Relaxed surfaces of Mg2SnO4 (Fd-3m)

Miller indices refer to the conventional cell with roughly a = 8.6 Å. A slab's termination, or an adsorbate's site, needn't be the most stable one. Unless it was free, the lattice is the bulk crystal's, which may come from another functional.

A (100) slab (12 Mg, 24 O and 6 Sn atoms), relaxed in r2SCAN with the first 14 atoms held:
42
Lattice="6.0617 0 0 0 6.0617 0 0 0 26.172" pbc="T T F"
O 3.123 3.031 11.446
O 5.97 3.031 11.446
Mg 4.546 1.515 11.511
Mg 4.546 4.546 11.511
O 3.123 0 11.576
O 5.97 0 11.576
Sn 1.515 3.031 12.583
O 4.546 1.424 13.589
O 4.546 4.638 13.589
Mg 0 0 13.654
Mg 3.031 0 13.654
O 1.515 1.424 13.719
O 1.515 4.638 13.719
Sn 4.546 3.031 14.726
O 0.093 0 7.145
O 2.937 0 7.145
O 0.723 3.031 7.229
O 2.308 3.031 7.229
Mg 1.515 1.291 7.33
Mg 1.515 4.771 7.33
Sn 4.546 0 8.218
O 4.546 1.638 9.35
Mg 0.034 3.031 9.345
Mg 2.997 3.031 9.345
O 4.546 4.423 9.35
O 1.515 1.587 9.361
O 1.515 4.475 9.361
Sn 1.515 0 10.485
O 0.086 0 15.753
O 2.945 0 15.753
Mg 1.515 1.5 15.81
O 0.102 3.031 15.841
O 2.929 3.031 15.841
Mg 1.515 4.561 15.81
Sn 4.546 0 16.921
Mg 3.074 3.031 17.846
Mg 6.018 3.031 17.846
O 1.515 1.63 17.931
O 1.515 4.432 17.931
O 4.546 1.625 18.033
O 4.546 4.436 18.033
Sn 1.515 0 19.14

A (100) slab (12 Mg, 24 O and 6 Sn atoms), relaxed in r2SCAN:
42
Lattice="6.0617 0 0 0 6.0617 0 0 0 27.3085" pbc="T T F"
O 5.941 0.323 7.001
O 3.153 5.318 6.998
Mg 1.516 5.848 7.575
Sn 4.547 5.851 8.162
O 1.563 1.319 9.219
O 1.472 4.317 9.218
O 4.498 1.43 9.386
Mg 0.019 2.769 9.366
Mg 3.016 2.868 9.367
O 4.598 4.208 9.385
Sn 1.517 5.849 10.491
O 3.1 2.835 11.429
O 5.997 2.801 11.428
Mg 4.532 1.304 11.462
Mg 4.565 4.332 11.461
O 3.135 5.841 11.592
O 5.962 5.857 11.592
Sn 1.517 2.818 12.602
O 4.546 1.214 13.573
O 4.551 4.423 13.572
O 1.515 1.214 13.736
O 1.52 4.423 13.736
Mg 0.002 5.849 13.654
Mg 3.033 5.849 13.654
Sn 4.548 2.818 14.706
O 0.104 5.841 15.716
O 2.931 5.857 15.716
Mg 1.501 1.304 15.847
Mg 1.534 4.332 15.847
O 0.069 2.835 15.88
O 2.966 2.801 15.88
Sn 4.548 5.849 16.817
O 1.467 1.43 17.922
Mg 3.05 2.769 17.942
Mg 6.047 2.868 17.941
O 1.568 4.208 17.923
O 4.594 1.319 18.09
O 4.503 4.317 18.09
Sn 1.516 5.851 19.146
Mg 4.547 5.848 19.733
O 2.911 0.323 20.308
O 0.122 5.318 20.31

A (311) slab (32 Mg, 64 O and 16 Sn atoms), relaxed in r2SCAN:
112
Lattice="10.4991 0 0 3.4997 11.6072 0 0 0 24.6588" pbc="T T F"
Mg 4.52 6.55 7.433
O 5.628 1.993 7.629
O 5.307 4.877 7.643
O 7.969 9.721 7.645
O 6.105 7.506 7.658
O 9.524 1.843 7.793
O 11.278 7.716 7.772
O 10.649 4.691 7.979
O 12.41 10.519 8.061
Sn 7.68 2.261 8.223
Sn 9.507 8.373 8.253
Mg 11.201 2.916 8.414
Mg 6.933 5.815 8.45
Mg 10.377 0.063 8.451
Mg 11.956 5.934 8.475
Mg 12.861 8.763 8.51
Mg 8.959 11.543 8.533
Sn 4.549 3.381 8.663
Sn 6.32 9.153 8.701
O 1.596 1.107 8.869
O 2.658 3.88 8.908
O 3.293 6.918 8.854
O 7.734 4.063 9.045
O 4.478 9.792 8.954
O 8.583 6.825 9.055
O 7.059 0.853 9.404
O 9.804 9.892 9.414
Mg 9.582 4.982 9.585
Mg 11.521 10.789 9.829
O 4.397 0.249 10.201
O 10.511 3.258 10.34
O 6.139 6.067 10.321
O 9.728 0.144 10.413
O 11.357 6.015 10.393
O 5.301 3.137 10.484
O 7.111 8.943 10.511
O 12.402 8.973 10.459
Sn 2.527 0.818 10.575
Sn 4.281 6.629 10.654
Mg 1.731 4.208 10.95
Mg 6.955 4.226 11.017
Mg 7.869 7.124 11.042
Mg 3.593 10.015 11.019
Mg 6.107 1.294 11.109
Mg 8.784 10.039 11.133
Sn 9.57 1.857 11.338
O 8.644 5.298 11.468
Sn 11.38 7.65 11.495
O 7.728 2.447 11.698
O 2.598 2.461 11.678
O 3.405 5.214 11.683
O 4.416 8.259 11.73
O 5.262 11.005 11.725
O 10.448 11.098 11.663
O 9.511 8.18 11.757
Mg 4.328 3.414 12.301
Mg 6.171 9.248 12.358
O 5.237 1.658 12.933
O 6.083 4.403 12.929
O 11.488 4.482 12.902
O 10.55 1.564 12.996
O 7.094 7.449 12.976
O 7.901 10.202 12.981
O 13.27 10.215 12.96
Sn 9.618 5.012 13.164
O 12.354 7.364 13.191
Sn 11.428 10.805 13.321
Mg 1.715 2.623 13.526
Mg 6.906 2.647 13.639
Mg 2.63 5.538 13.617
Mg 3.544 8.437 13.641
Mg 4.392 11.369 13.55
Mg 8.768 8.454 13.709
Sn 6.218 6.033 14.004
Sn 4.473 0.238 14.084
O 3.389 3.719 14.148
O 7.77 0.912 14.246
O 8.596 3.689 14.199
O 5.198 9.525 14.175
O 4.36 6.595 14.338
O 9.641 6.647 14.266
O 10.488 9.405 14.319
O 2.603 0.806 14.458
Mg 9.477 1.874 14.83
Mg 11.417 7.68 15.073
O 11.194 2.771 15.245
O 10.439 0.202 15.255
O 1.916 5.838 15.604
O 2.765 8.599 15.613
O 6.021 2.87 15.705
O 7.206 5.744 15.804
O 7.841 8.782 15.751
O 8.903 11.555 15.789
Sn 4.179 3.509 15.958
Sn 5.95 9.282 15.996
Mg 1.54 1.119 16.126
Mg 8.137 3.899 16.149
Mg 7.122 0.992 16.207
Mg 9.042 6.729 16.184
Mg 3.566 6.847 16.209
Mg 9.797 9.746 16.245
Sn 11.492 4.289 16.406
Sn 13.318 10.401 16.436
O 8.589 2.144 16.598
O 10.349 7.971 16.68
O 9.72 4.947 16.887
O 11.474 10.819 16.866
O 2.53 2.941 17.014
O 4.394 5.157 17.001
O 5.193 7.785 17.016
O 4.871 10.669 17.029
Mg 5.979 6.113 17.226

A (210) slab (24 Mg, 48 O and 12 Sn atoms), relaxed in r2SCAN with the first 34 atoms held:
84
Lattice="8.5725 0 0 -4.2862 9.5843 0 0 0 25.9953" pbc="T T F"
O 4.351 8.597 10.994
O 6.365 3.747 11.11
Mg 4.286 3.834 11.081
O 2.208 3.921 11.052
Mg -2.143 8.626 11.081
O -0.065 8.655 11.168
Sn 1.072 2.396 11.56
Mg 4.286 0.958 12.039
O 6.365 1.045 12.01
O 4.221 5.722 11.952
Mg 2.143 5.751 12.039
O 2.208 0.871 12.068
O 0.065 5.78 12.126
Sn 3.215 9.105 12.518
O 4.351 2.846 12.911
Mg 6.429 2.875 12.998
O 2.078 7.58 13.027
Mg 0 7.667 12.998
O -2.078 7.754 12.969
O -0.065 2.904 13.085
Sn 5.358 6.23 13.477
O 2.078 4.879 13.927
O -0.065 9.555 13.869
O 0.065 0.029 14.043
Mg 2.143 0 13.956
O -2.078 4.705 13.985
Mg 0 4.792 13.956
Sn 3.215 3.355 14.435
O 0.065 6.68 14.827
O 2.078 1.83 14.944
Mg 0 1.917 14.914
O 6.494 2.004 14.885
Mg 2.143 6.709 14.914
O 4.221 6.738 15.002
O 4.273 2.594 7.025
O -2.228 5.659 7.057
Mg -0.424 5.865 7.539
Sn 5.318 4.126 7.741
O -0.16 7.656 8.042
O 1.837 3.148 8.188
Mg -2.251 7.784 8.168
O 6.727 2.943 8.344
O 4.446 7.827 8.325
Sn 3.211 1.772 8.504
Mg 0.002 2.995 8.568
O 2.166 0.139 8.858
O 0.082 4.898 9.117
O 6.435 0.094 9.163
O 4.163 4.809 9.209
Mg 4.13 9.476 9.199
Mg 2.143 4.788 9.264
Sn 1.019 8.172 9.56
Mg 6.368 1.869 10.05
O -2.189 6.838 10.049
Mg 4.255 6.756 9.956
O -0.068 1.793 10.075
O 2.156 6.62 10.086
O 4.313 2.003 10.155
Sn -1.137 5.319 10.663
Sn 5.372 0.44 15.381
Mg 6.372 3.829 15.813
O -0.104 3.807 15.854
O 4.356 3.857 15.936
O -2.091 8.67 15.948
O 2.191 8.535 16.018
Mg 4.379 8.582 16.003
Sn -1.063 7.037 16.418
O 0.158 0.997 16.778
Mg 2.205 1.011 16.785
O -2.354 5.582 16.792
O 2.308 5.737 16.801
Mg 4.265 5.863 16.762
O 4.215 0.869 16.885
Sn 1.147 4.297 17.364
Mg 4.282 2.672 17.537
O 4.277 7.551 17.691
O 2.383 2.789 17.769
O 6.134 3.102 17.869
O -0.11 6.219 17.992
Mg 2.541 8.172 18.005
Sn 7.621 1.776 18.238
Mg -1.509 4.823 18.395
O -0.069 3.517 18.846
O 6.769 0.264 19.017

A (310) slab (32 Mg, 64 O and 16 Sn atoms), relaxed in r2SCAN:
112
Lattice="8.5725 0 0 0 13.5543 0 0 0 25.2455" pbc="T T F"
O 2.033 3.553 6.851
O 2.002 11.224 6.874
Mg 3.697 4.174 7.479
O 0.23 0.47 7.625
O 4.103 6.036 7.68
Mg 2.209 12.987 7.786
Mg 2.158 6.496 7.9
Sn 0.985 2.371 7.96
O 0.289 6.364 7.953
O 4.13 12.943 8.084
Sn 2.83 10.206 8.221
O 6.477 8.255 8.49
O 6.294 1.542 8.57
Mg 8.485 8.13 8.59
O 2.153 8.372 8.554
Mg 4.381 1.194 8.712
O 2.408 1.303 8.756
Sn 7.497 0.135 9.139
O 4.36 3.342 9.088
Sn 5.337 6.802 9.064
O 8.441 3.363 9.244
O 8.468 10.063 9.176
Mg 6.477 10.092 9.266
O 4.46 10.24 9.309
Mg 6.395 3.325 9.362
Mg 0.012 5.436 9.651
O 2.156 11.984 9.718
O 6.445 5.309 9.806
O 2.165 5.489 9.778
O 6.535 12.121 9.851
Mg 4.417 12.229 9.858
O 0.09 7.407 10.548
Mg 2.193 0.657 10.63
Sn 3.235 4.06 10.6
Mg 2.161 7.489 10.559
O 4.246 7.468 10.595
O 4.263 0.599 10.669
O 0.103 0.701 10.653
Sn 0.918 10.762 10.675
Mg 4.304 9.478 11.211
O 2.112 2.629 11.335
Mg 0.026 2.704 11.258
O 6.496 2.786 11.295
O 2.209 9.407 11.309
O 6.397 9.591 11.263
O 8.52 4.699 11.725
O 4.39 11.482 11.834
Mg 6.465 4.779 11.893
O 4.393 4.759 12.024
Sn 7.527 8.136 11.968
Mg 6.449 11.545 11.961
Sn 5.374 1.365 12.088
O 8.491 11.588 12.122
O 2.257 6.851 12.53
O 2.082 0.071 12.58
Mg 4.306 6.763 12.576
Mg 0.02 0.014 12.669
O 6.368 6.706 12.665
O 6.543 13.481 12.716
O 4.205 8.743 13.123
O 0.107 2.018 13.221
Sn 1.087 5.412 13.158
Mg 2.162 8.786 13.285
Sn 3.241 12.195 13.277
Mg 2.179 1.998 13.353
O 0.104 8.85 13.411
O 4.234 2.078 13.52
O 6.398 4.148 13.91
O 6.495 10.924 13.936
O 2.209 3.991 13.951
Mg 4.312 4.073 13.988
O 2.11 10.74 13.983
Mg 0.018 10.854 14.034
Sn 7.522 2.717 14.645
O 4.389 6.076 14.592
Mg 6.479 6.12 14.616
O 8.55 6.178 14.576
Sn 5.204 9.569 14.571
Mg 6.447 12.842 14.686
O 4.376 12.924 14.697
O 8.532 12.864 14.651
O 2.158 1.469 15.44
Mg 0.131 8.103 15.387
O 2.249 8.211 15.395
O 6.452 1.289 15.467
O 6.443 8.348 15.527
Mg 4.298 1.341 15.595
Mg 2.108 3.452 15.884
O 0.174 10.091 15.936
O 4.155 3.414 16.002
Mg 2.191 10.239 15.98
Sn 3.211 6.642 16.107
O 4.182 10.268 16.069
O 0.073 3.435 16.157
Sn 1.051 13.529 16.182
O 6.694 5.474 16.49
Mg 0.095 5.584 16.534
O 2.007 5.235 16.676
O 6.44 11.96 16.692
Mg 4.198 12.202 16.656
O 2.19 12.076 16.755
Sn 7.117 10.125 17.025
O 8.417 7.388 17.162
Mg 6.444 0.281 17.346
O 4.575 0.414 17.292
Sn 5.271 4.406 17.286
Mg 6.495 7.344 17.46
O 8.389 0.741 17.565
O 4.516 6.307 17.621
Mg 7.983 2.603 17.767
O 6.319 3.225 18.394
O 6.289 9.107 18.371

A (331) slab (48 Mg, 96 O and 24 Sn atoms), relaxed in r2SCAN:
168
Lattice="12.1233 0 0 3.0308 13.2111 0 0 0 26.12" pbc="T T F"
Mg 4.739 6.787 7.62
O 6.691 11.499 7.566
O 12.756 11.5 7.563
O 8.979 5.097 7.935
O 3.291 5.395 7.897
O 3.83 11.748 7.921
O 12.469 5.09 7.995
O 6.116 5.337 7.959
O 9.887 11.751 7.964
Sn 5.465 12.914 8.211
Sn 11.54 12.916 8.215
Mg 1.383 3.384 8.423
Mg 7.692 3.488 8.416
O 3.307 7.94 8.4
O 6.171 7.935 8.428
Mg 9.407 9.844 8.425
Mg 3.385 9.888 8.443
Mg 12.456 9.849 8.52
Mg 6.373 9.875 8.549
O 1.414 1.367 8.619
O 7.543 1.408 8.599
O 9.167 7.927 8.562
O 4.177 0.809 8.678
O 10.268 0.792 8.701
Sn 1.675 6.513 8.718
Sn 7.73 6.551 8.72
O 12.43 7.934 8.658
Mg 8.164 12.303 8.72
Mg 14.239 12.291 8.718
Sn 10.651 4.635 9.151
Sn 4.586 4.539 9.289
O 14.007 10.25 9.636
O 6.128 3.384 9.742
O 2.945 3.463 9.725
O 10.882 9.929 9.713
O 7.917 10.261 9.656
O 12.066 3.355 9.828
O 4.827 9.977 9.769
O 9.123 3.455 9.86
Mg 10.756 7.915 9.965
Mg 6.038 1.443 10.083
Mg 12.045 1.418 10.119
Mg 3.02 1.546 10.199
Mg 9.118 1.542 10.204
Mg 4.656 8.021 10.16
O 5.888 12.627 10.388
O 11.939 12.603 10.388
O 1.618 5.901 10.642
O 7.626 5.91 10.632
O 10.679 6.027 10.566
O 4.616 6.051 10.594
O 2.898 12.636 10.577
O 8.963 12.661 10.568
Sn 10.46 11.439 10.933
Sn 4.422 11.483 11.006
Mg 1.505 3.852 11.184
Mg 7.62 3.855 11.193
Sn 7.666 9.363 11.408
Sn 13.693 9.354 11.376
O 4.534 1.655 11.513
O 1.482 1.803 11.544
O 7.551 1.809 11.522
O 10.582 1.586 11.567
O 3.201 8.283 11.585
O 6.053 8.279 11.638
O 9.27 8.27 11.576
O 12.097 8.273 11.631
Mg 3.087 6.259 12.015
Mg 6.136 6.253 12.007
Mg 9.152 6.255 11.975
Mg 12.196 6.263 11.972
Mg 13.581 12.821 12.013
Mg 7.524 12.853 11.994
O 2.989 4.286 12.611
O 6.186 4.271 12.597
O 12.238 4.299 12.606
O 7.522 10.883 12.642
O 13.58 10.861 12.637
O 9.047 4.288 12.655
O 10.531 10.721 12.738
Sn 4.583 3.145 12.8
Sn 10.65 3.144 12.756
O 4.479 10.719 12.78
Mg 10.616 8.688 13.026
Mg 4.538 8.695 13.094
Sn 7.54 1.027 13.32
O 10.675 6.664 13.34
Sn 1.473 1.028 13.364
O 4.624 6.662 13.382
O 1.574 6.522 13.483
O 7.632 6.5 13.478
O 6.108 13.095 13.465
O 8.968 13.112 13.523
O 12.165 13.097 13.509
O 15.039 13.084 13.514
Mg 7.63 4.53 14.126
Mg 1.573 4.562 14.107
Mg 2.959 11.12 14.148
Mg 6.002 11.128 14.145
Mg 9.018 11.13 14.113
Mg 12.067 11.124 14.105
O 3.057 9.11 14.489
O 5.884 9.113 14.544
O 9.101 9.104 14.482
O 11.953 9.1 14.535
O 4.572 2.363 14.598
O 10.642 2.369 14.576
O 7.589 2.517 14.607
O 1.542 2.586 14.553
Sn 7.489 8.02 14.712
Sn 13.585 8.029 14.744
Mg 4.503 0.317 14.927
Mg 10.619 0.32 14.936
Sn 10.732 5.9 15.114
Sn 4.694 5.944 15.187
O 12.256 4.747 15.543
O 10.538 11.332 15.526
O 7.528 11.473 15.488
O 13.537 11.482 15.478
O 6.191 4.722 15.552
O 4.476 11.356 15.554
O 3.216 4.78 15.732
O 9.267 4.756 15.732
Mg 3.005 2.63 15.916
Mg 9.103 2.625 15.921
Mg 6.085 2.729 16.037
Mg 12.201 2.754 16.001
Mg 10.498 9.362 15.96
Mg 4.398 9.468 16.155
O 3.001 0.717 16.26
O 12.18 0.817 16.292
O 9.178 0.709 16.395
O 5.996 0.788 16.378
O 10.327 7.406 16.351
O 4.272 7.454 16.407
O 7.237 7.122 16.464
O 13.271 7.133 16.484
Sn 10.568 12.844 16.831
Sn 4.503 12.748 16.969
O 1.855 3.38 17.419
O 7.947 3.363 17.442
Mg 6.99 5.08 17.4
Mg 13.038 5.092 17.402
Sn 7.424 10.832 17.4
Sn 13.479 10.87 17.402
O 4.581 2.764 17.521
O 10.709 2.805 17.501
O 2.725 9.449 17.462
Mg 2.698 7.534 17.6
Mg 8.781 7.508 17.571
O 5.987 9.456 17.558
Mg 4.432 0.684 17.704
Mg 10.74 0.788 17.697
Mg 5.747 7.539 17.695
Mg 11.769 7.495 17.677
O 8.983 9.448 17.692
O 11.848 9.443 17.72
Sn 3.614 4.467 17.905
Sn 9.69 4.469 17.909
O 14.808 12.293 18.125
O 5.267 5.632 18.156
O 11.324 5.635 18.199
O 9.038 12.046 18.161
O 11.863 11.988 18.223
O 6.175 12.286 18.185
Mg 10.415 10.596 18.5
O 2.398 5.883 18.557
O 8.464 5.884 18.554
